Relaxed structures: NaLi4NBr2

In NaLi4NBr2, every Li atom was replaced by K, Rb or Cs. Each began in the structure of NaLi4NBr2, and the atoms and the lattice relaxed within its symmetry.

NaLi4NBr2 (R-3m), relaxed in r2SCAN (VASP):
{"group": "R-3m", "cell": {"a": 3.808, "c": 31.204}, "sites": [["Br", "6c", 0, 0, 0.274], ["Li", "6c", 0, 0, 0.1724], ["Li", "6c", 0, 0, 0.4389], ["N", "3b", 0, 0, 0.5], ["Na", "3a", 0, 0, 0]]}

NaLi4NBr2 (R-3m), relaxed in PBEsol (VASP):
{"group": "R-3m", "cell": {"a": 3.795, "c": 31.325}, "sites": [["Br", "6c", 0, 0, 0.2734], ["Li", "6c", 0, 0, 0.1726], ["Li", "6c", 0, 0, 0.4395], ["N", "3b", 0, 0, 0.5], ["Na", "3a", 0, 0, 0]]}

NaK4NBr2 (R-3m), relaxed in PBEsol (VASP):
{"group": "R-3m", "cell": {"a": 4.897, "c": 35.115}, "sites": [["Br", "6c", 0, 0, 0.2917], ["K", "6c", 0, 0, 0.1851], ["K", "6c", 0, 0, 0.4224], ["N", "3b", 0, 0, 0.5], ["Na", "3a", 0, 0, 0]]}

NaRb4NBr2 (R-3m), unstable to distortion according to a learned potential, relaxed in PBEsol (VASP):
{"group": "R-3m", "cell": {"a": 5.116, "c": 35.703}, "sites": [["Br", "6c", 0, 0, 0.2947], ["N", "3b", 0, 0, 0.5], ["Na", "3a", 0, 0, 0], ["Rb", "6c", 0, 0, 0.1881], ["Rb", "6c", 0, 0, 0.4191]]}

NaCs4NBr2 (R-3m), unstable to distortion according to a learned potential, relaxed in PBEsol (VASP):
{"group": "R-3m", "cell": {"a": 5.189, "c": 37.382}, "sites": [["Br", "6c", 0, 0, 0.2971], ["Cs", "6c", 0, 0, 0.1909], ["Cs", "6c", 0, 0, 0.4193], ["N", "3b", 0, 0, 0.5], ["Na", "3a", 0, 0, 0]]}
